Relaxed structures: I41/amd TiO2(101) on Pmc21 AlGaN2(100) [wurtzite (11-20)]

3 cells of TiO2(101) on 2 of AlGaN2(100), with [13-1] along [01-1]; the film is strained by −0.7% and −4.3% in the plane and +2.8% along its normal. The learned potential PET-MAD placed the film on the substrate, for up to three pairs of terminations. DFT then relaxed up to 6 Å on each side of the interface, with the rest of the substrate held and the rest of the film rigid, and the same atoms of each slab alone.

The interface (24 Al, 24 Ga, 48 N, 72 O and 36 Ti atoms), relaxed in r2SCAN+rVV10:
204
Lattice="5.0877 5.4351 0 -5.0877 5.4351 0 0 0 53.76" pbc="T T F"
N 0.616 0.947 7.307
N -1.93 4.485 7.307
N 3.158 4.485 7.307
N 0.616 6.382 7.307
Ga -0.12 4.695 7.487
Ga -2.664 6.171 7.487
Ga 2.424 6.171 7.487
Ga -0.12 10.13 7.487
Al 0.004 1.836 8.815
Al -2.543 3.597 8.814
N 0.656 3.588 8.841
Al 2.545 3.597 8.814
N -1.884 7.28 8.84
Al 0.004 7.271 8.815
N 3.203 7.28 8.84
N 0.656 9.024 8.841
N 0.579 0.952 10.417
N -1.966 4.481 10.416
Ga -0.004 4.528 10.441
N 3.122 4.481 10.416
Ga -2.547 6.341 10.44
Ga 2.541 6.341 10.44
N 0.579 6.388 10.417
Ga -0.004 9.963 10.441
Al -0.002 1.818 11.991
Al -2.546 3.617 11.991
N 0.649 3.585 11.99
Al 2.541 3.617 11.991
N -1.894 7.285 11.99
Al -0.002 7.253 11.991
N 3.194 7.285 11.99
N 0.649 9.02 11.99
N 0.58 0.944 13.559
N -1.963 4.491 13.559
Ga -0.002 4.52 13.559
N 3.124 4.491 13.559
Ga -2.546 6.35 13.559
N 0.58 6.379 13.559
Ga 2.542 6.35 13.559
Ga -0.002 9.955 13.559
Al 0 1.816 15.13
Al -2.544 3.619 15.13
N 0.655 3.581 15.13
Al 2.544 3.619 15.13
N -1.889 7.289 15.13
Al 0 7.251 15.13
N 3.199 7.289 15.13
N 0.655 9.017 15.13
N 0.58 0.944 16.701
N -1.963 4.491 16.701
Ga -0.002 4.52 16.701
N 3.124 4.491 16.701
Ga -2.546 6.35 16.701
N 0.58 6.379 16.701
Ga 2.542 6.35 16.701
Ga -0.002 9.955 16.701
Al 0 1.816 18.271
Al -2.544 3.619 18.271
N 0.655 3.581 18.271
Al 2.544 3.619 18.271
N -1.889 7.289 18.271
Al 0 7.251 18.271
N 3.199 7.289 18.271
N 0.655 9.017 18.271
N -1.961 4.493 19.839
Ga -0.003 4.516 19.85
N 3.127 4.496 19.847
Ga -2.548 6.349 19.825
Ga 2.54 6.347 19.822
N 0.583 6.372 19.828
N 0.584 0.942 19.851
Ga -0.001 9.959 19.855
Al -0.016 1.814 21.421
Al -2.539 3.613 21.414
N 0.663 3.58 21.447
Al 2.562 3.631 21.431
N -1.895 7.307 21.353
Al -0.012 7.264 21.376
N 3.196 7.284 21.351
N 0.648 9.04 21.462
N -1.953 4.565 22.933
Ga -2.575 6.384 22.931
N 0.603 6.359 22.904
N 0.558 0.974 23.05
Ga 0.001 4.549 22.981
N 3.149 4.516 23.036
Ga 2.545 6.384 22.963
Ga 0.005 9.987 23.057
N 3.14 7.483 24.304
N -1.89 7.247 24.397
Al -0.086 7.197 24.381
Al -0.183 1.951 24.507
Al 2.658 3.503 24.548
Al -2.458 3.717 24.51
N 0.743 3.742 24.7
N 0.716 8.982 24.668
O -1.492 4.503 25.965
O 0.419 6.628 26.032
O -0.517 1.256 26.168
O -1.433 9.097 26.156
Ti 0.367 4.75 26.356
Ti 0.435 8.673 26.533
O -3.956 4.897 27.013
O 1.066 3.107 27.204
Ti 0.834 1.275 27.332
O 2.177 5.196 27.452
O 2.258 8.271 27.466
O -2.357 6.728 27.693
Ti 2.868 3.256 27.82
Ti -2.176 4.773 27.77
Ti 3.044 6.692 27.758
O -0.437 4.827 28.357
O -0.418 8.598 28.443
O -0.351 1.123 28.66
O 2.534 3.271 29.731
O -2.566 4.768 29.694
O 2.586 6.718 29.719
Ti -0.742 4.889 30.334
Ti -0.724 8.525 30.352
Ti -0.753 1.268 30.531
O -0.29 3.077 30.521
O -0.318 6.698 30.451
O -0.307 10.322 30.648
O 1.175 1.272 31.195
O 1.062 4.908 31.28
O 1.094 8.495 31.265
Ti 1.558 3.078 31.388
Ti -3.53 4.89 31.388
Ti 1.558 6.701 31.388
O -1.744 4.878 32.085
O 3.344 6.689 32.085
O -1.744 8.501 32.085
O 1.174 3.091 33.326
O -3.914 4.902 33.326
O 1.174 6.714 33.326
Ti -2.129 4.891 34.02
Ti 2.959 6.702 34.02
Ti -2.129 8.514 34.02
O -1.689 3.078 34.155
O 3.398 4.89 34.155
O -1.689 6.702 34.155
O -0.27 1.267 34.873
O -0.27 4.891 34.873
O -0.27 8.514 34.873
Ti 0.168 3.078 35.004
Ti 0.168 6.701 35.004
Ti 0.168 10.325 35.004
O 1.954 3.066 35.701
O -3.134 4.878 35.701
O 1.954 6.689 35.701
O -0.216 3.091 36.942
O -0.216 6.714 36.942
O -0.216 10.337 36.942
Ti 1.569 3.079 37.636
Ti -3.519 4.891 37.636
Ti 1.569 6.702 37.636
O 2.008 4.89 37.771
O -3.079 6.702 37.771
O 2.008 8.513 37.771
O -1.66 4.891 38.489
O 3.428 6.702 38.489
O -1.66 8.514 38.489
Ti -1.222 3.078 38.62
Ti 3.865 4.89 38.62
Ti -1.222 6.701 38.62
O 0.564 3.066 39.317
O -4.524 4.878 39.317
O 0.564 6.689 39.317
O -1.606 3.091 40.558
O 3.482 4.902 40.558
O -1.606 6.714 40.558
Ti 0.179 3.079 41.252
Ti 0.179 6.702 41.252
Ti 0.179 10.326 41.252
O 0.618 1.267 41.387
O 0.618 4.89 41.387
O 0.618 8.513 41.387
O 2.04 3.08 42.102
O -3.048 4.892 42.102
O 2.04 6.703 42.102
Ti -2.581 3.079 42.192
Ti 2.506 4.891 42.192
Ti -2.581 6.702 42.192
O -0.839 3.077 42.919
O 4.249 4.889 42.919
O -0.839 6.7 42.919
O 2.07 4.889 44.139
O -3.018 6.701 44.139
O 2.07 8.512 44.139
O -0.694 1.265 44.914
O -0.694 4.889 44.914
O -0.694 8.512 44.914
Ti -1.184 3.077 44.979
Ti 3.904 4.889 44.979
Ti -1.183 6.7 44.979
Ti 1.184 1.266 45.701
Ti 1.184 4.889 45.701
Ti 1.184 8.513 45.701
O 0.617 3.078 46.012
O -4.471 4.89 46.012
O 0.617 6.702 46.012
O -2.258 3.079 46.473
O 2.83 4.891 46.473
O -2.258 6.702 46.473

The strained slab of I41/amd TiO2(101) alone (72 O and 36 Ti atoms), relaxed in r2SCAN+rVV10:
108
Lattice="5.0877 5.4351 0 -5.0877 5.4351 0 0 0 33.6" pbc="T T F"
O -1.111 1.278 6.641
O -1.111 4.901 6.641
O -1.111 8.525 6.641
O 1.099 3.089 7.125
O -3.989 4.9 7.125
O 1.099 6.712 7.125
Ti 0.524 1.277 7.413
Ti 0.523 4.9 7.413
Ti 0.523 8.523 7.413
Ti -2.189 4.901 8.139
Ti 2.899 6.712 8.14
Ti -2.189 8.524 8.139
O -2.665 3.089 8.199
O 2.423 4.901 8.2
O -2.665 6.712 8.199
O -0.355 1.274 8.978
O -0.355 4.897 8.978
O -0.355 8.52 8.978
O 2.55 3.09 10.206
O -2.538 4.902 10.206
O 2.55 6.713 10.206
Ti -0.793 1.273 10.932
Ti -0.793 4.897 10.932
Ti -0.793 8.52 10.932
O -0.31 3.085 10.994
O -0.31 6.708 10.995
O -0.31 10.331 10.994
O 1.082 1.275 11.781
O 1.082 4.898 11.781
O 1.082 8.522 11.781
Ti 1.539 3.085 11.868
Ti -3.549 4.897 11.868
Ti 1.539 6.709 11.868
O -1.763 4.885 12.566
O 3.325 6.697 12.566
O -1.763 8.508 12.566
O 1.155 3.098 13.806
O -3.933 4.91 13.806
O 1.155 6.721 13.806
Ti -2.148 4.898 14.5
Ti 2.94 6.71 14.5
Ti -2.148 8.521 14.5
O -1.708 3.086 14.635
O 3.379 4.897 14.635
O -1.708 6.709 14.635
O -0.289 1.274 15.354
O -0.289 4.898 15.354
O -0.289 8.521 15.354
Ti 0.149 3.085 15.485
Ti 0.149 6.709 15.485
Ti 0.149 10.332 15.485
O 1.935 3.073 16.182
O -3.153 4.885 16.182
O 1.935 6.697 16.182
O -0.235 3.098 17.422
O -0.235 6.721 17.422
O -0.235 10.345 17.422
Ti 1.55 3.086 18.116
Ti -3.538 4.898 18.116
Ti 1.55 6.71 18.116
O 1.99 4.897 18.251
O -3.098 6.709 18.251
O 1.989 8.521 18.251
O -1.679 4.898 18.97
O 3.409 6.71 18.97
O -1.679 8.521 18.97
Ti -1.241 3.085 19.101
Ti 3.847 4.897 19.101
Ti -1.241 6.709 19.101
O 0.545 3.073 19.798
O -4.543 4.885 19.798
O 0.545 6.697 19.798
O -1.625 3.098 21.038
O 3.463 4.91 21.038
O -1.625 6.721 21.038
Ti 0.16 3.086 21.733
Ti 0.16 6.71 21.733
Ti 0.16 10.333 21.733
O 0.599 1.274 21.868
O 0.599 4.897 21.868
O 0.599 8.521 21.868
O 2.021 3.087 22.582
O -3.067 4.899 22.582
O 2.021 6.711 22.582
Ti -2.6 3.086 22.672
Ti 2.487 4.898 22.672
Ti -2.6 6.71 22.672
O -0.858 3.084 23.399
O 4.23 4.896 23.399
O -0.858 6.708 23.399
O 2.051 4.896 24.62
O -3.036 6.708 24.62
O 2.051 8.52 24.62
O -0.713 1.273 25.395
O -0.713 4.896 25.395
O -0.713 8.519 25.395
Ti -1.202 3.084 25.46
Ti 3.885 4.896 25.46
Ti -1.202 6.708 25.46
Ti 1.165 1.273 26.182
Ti 1.165 4.897 26.182
Ti 1.165 8.52 26.182
O 0.598 3.086 26.493
O -4.49 4.897 26.493
O 0.598 6.709 26.493
O -2.276 3.086 26.953
O 2.811 4.898 26.953
O -2.277 6.71 26.953

The interface (24 Al, 24 Ga, 48 N, 72 O and 36 Ti atoms), relaxed in r2SCAN+rVV10:
204
Lattice="5.0877 5.4351 0 -5.0877 5.4351 0 0 0 53.76" pbc="T T F"
N 0.689 3.591 7.196
N -1.853 7.279 7.196
N 3.234 7.279 7.196
N 0.689 9.027 7.196
Al -0.094 1.993 7.408
Al -2.639 3.441 7.411
Al 2.449 3.441 7.411
Al -0.094 7.428 7.408
Ga 0.01 4.534 8.714
Ga -2.534 6.335 8.713
Ga 2.554 6.335 8.713
Ga 0.01 9.969 8.714
N 0.597 0.937 8.764
N -1.947 4.497 8.766
N 3.14 4.497 8.766
N 0.597 6.372 8.764
N 0.65 3.593 10.33
N -1.893 7.277 10.33
N 3.195 7.277 10.33
N 0.65 9.028 10.33
Al 0.003 1.819 10.355
Al -2.542 3.615 10.356
Al 2.545 3.615 10.356
Al 0.003 7.254 10.355
N 0.588 0.94 11.908
N -1.956 4.494 11.908
Ga 0.003 4.521 11.904
N 3.132 4.494 11.908
Ga -2.541 6.348 11.904
Ga 2.547 6.348 11.904
N 0.588 6.375 11.908
Ga 0.004 9.956 11.904
Al 0 1.816 13.473
Al -2.544 3.619 13.473
N 0.655 3.581 13.473
Al 2.544 3.619 13.473
N -1.889 7.289 13.473
Al 0 7.251 13.473
N 3.199 7.289 13.473
N 0.655 9.017 13.473
N 0.58 0.944 15.044
N -1.963 4.491 15.044
Ga -0.002 4.52 15.044
N 3.124 4.491 15.044
Ga -2.546 6.35 15.044
N 0.58 6.379 15.044
Ga 2.542 6.35 15.044
Ga -0.002 9.955 15.044
Al 0 1.816 16.614
Al -2.544 3.619 16.614
N 0.655 3.581 16.614
Al 2.544 3.619 16.614
N -1.889 7.289 16.614
Al 0 7.251 16.614
N 3.199 7.289 16.614
N 0.655 9.017 16.614
N 0.58 0.944 18.185
N -1.963 4.491 18.185
Ga -0.002 4.52 18.185
N 3.124 4.491 18.185
Ga -2.546 6.35 18.185
N 0.58 6.379 18.185
Ga 2.542 6.35 18.185
Ga -0.002 9.955 18.185
Al -2.548 3.618 19.745
Al 2.542 3.615 19.739
Al -0.004 1.814 19.775
N 0.652 3.58 19.753
N -1.892 7.284 19.763
Al 0.001 7.251 19.765
N 3.192 7.284 19.762
N 0.651 9.022 19.753
N -1.961 4.51 21.282
Ga -0.014 4.519 21.301
N 3.123 4.493 21.273
Ga 2.555 6.348 21.346
Ga -2.549 6.36 21.339
Ga -0.014 9.982 21.305
N 0.58 0.97 21.377
N 0.579 6.379 21.356
Al -2.513 3.633 22.875
N 0.666 3.594 22.919
Al 2.539 3.661 22.885
N -1.904 7.325 22.938
Al -0.01 7.32 22.9
N 3.214 7.328 22.898
N 0.688 9.035 22.852
Al -0.003 1.821 23.003
N 3.161 4.662 24.233
Ga -0.065 4.787 24.21
N -1.852 4.53 24.309
Ga -0.113 9.94 24.317
Ga -2.568 6.244 24.402
Ga 2.529 6.375 24.429
N 0.58 6.561 24.522
N 0.583 0.853 24.565
O 2.538 7.289 26.142
O 0.45 9.327 26.113
O -2.571 6.306 26.326
O 2.189 3.82 26.426
Ti 0.706 7.471 26.516
Ti -4.394 5.888 26.601
O 0.049 2.175 26.895
O 0.08 5.679 26.932
Ti 0.592 3.919 27.225
O 4.05 5.585 27.636
O -0.938 7.721 27.733
O -1.39 3.935 27.85
Ti -1.698 2.056 27.87
Ti 3.324 3.908 27.897
Ti -1.649 5.831 27.911
O 1.602 7.49 28.429
O -3.498 5.745 28.495
O 1.537 3.932 28.742
O -1.386 2.007 29.804
O -1.385 5.871 29.821
O 3.668 3.947 29.873
Ti -3.223 5.738 30.426
Ti 1.882 7.542 30.433
O -3.632 3.915 30.55
O 1.433 2.112 30.643
Ti 1.892 3.926 30.63
O 1.433 5.743 30.642
O -0.003 3.927 31.346
O 0.072 0.293 31.378
O 0.07 7.563 31.377
Ti -0.417 2.114 31.495
Ti -0.417 5.737 31.495
Ti -0.417 9.361 31.495
O 2.884 3.914 32.192
O -2.203 5.725 32.192
O 2.885 7.537 32.192
O -0.033 2.127 33.433
O -0.033 5.75 33.433
O -0.033 9.373 33.433
Ti -1.818 2.115 34.127
Ti 3.269 3.927 34.127
Ti -1.818 5.738 34.127
O -2.258 3.926 34.262
O 2.83 5.738 34.262
O -2.258 7.549 34.262
O 1.411 3.927 34.98
O -3.677 5.738 34.98
O 1.411 7.55 34.98
Ti 0.973 2.114 35.111
Ti 0.973 5.737 35.111
Ti 0.973 9.361 35.111
O -0.813 2.102 35.808
O -0.813 5.725 35.808
O -0.813 9.349 35.808
O 1.357 2.127 37.049
O 1.357 5.75 37.049
O 1.357 9.373 37.049
Ti -0.428 2.115 37.743
Ti -0.428 5.738 37.743
Ti -0.428 9.362 37.743
O -0.868 3.926 37.878
O 4.22 5.738 37.878
O -0.868 7.549 37.878
O 2.801 3.927 38.596
O -2.287 5.738 38.596
O 2.801 7.55 38.596
Ti -2.725 3.926 38.727
Ti 2.363 5.737 38.727
Ti -2.725 7.549 38.727
O 0.577 2.102 39.425
O 0.577 5.725 39.425
O 0.577 9.349 39.425
O -2.341 3.938 40.665
O 2.747 5.75 40.665
O -2.341 7.562 40.665
Ti 0.962 2.115 41.359
Ti 0.962 5.738 41.359
Ti 0.962 9.362 41.359
O 0.523 3.926 41.494
O -4.565 5.738 41.494
O 0.523 7.549 41.494
O -0.899 2.116 42.209
O -0.899 5.739 42.209
O -0.899 9.363 42.209
Ti -1.365 3.927 42.299
Ti 3.722 5.738 42.299
Ti -1.365 7.55 42.299
O -3.108 3.925 43.026
O 1.98 5.736 43.026
O -3.108 7.548 43.026
O -0.929 3.925 44.247
O 4.159 5.737 44.247
O -0.929 7.548 44.247
O 1.835 3.925 45.021
O -3.253 5.736 45.021
O 1.835 7.548 45.021
Ti -2.763 3.925 45.086
Ti 2.324 5.736 45.086
Ti -2.763 7.548 45.086
Ti -0.043 0.302 45.809
Ti -0.043 3.925 45.809
Ti -0.043 7.549 45.809
O 0.524 2.114 46.12
O 0.524 5.738 46.12
O 0.524 9.361 46.12
O -1.689 3.927 46.58
O 3.398 5.738 46.58
O -1.689 7.55 46.58
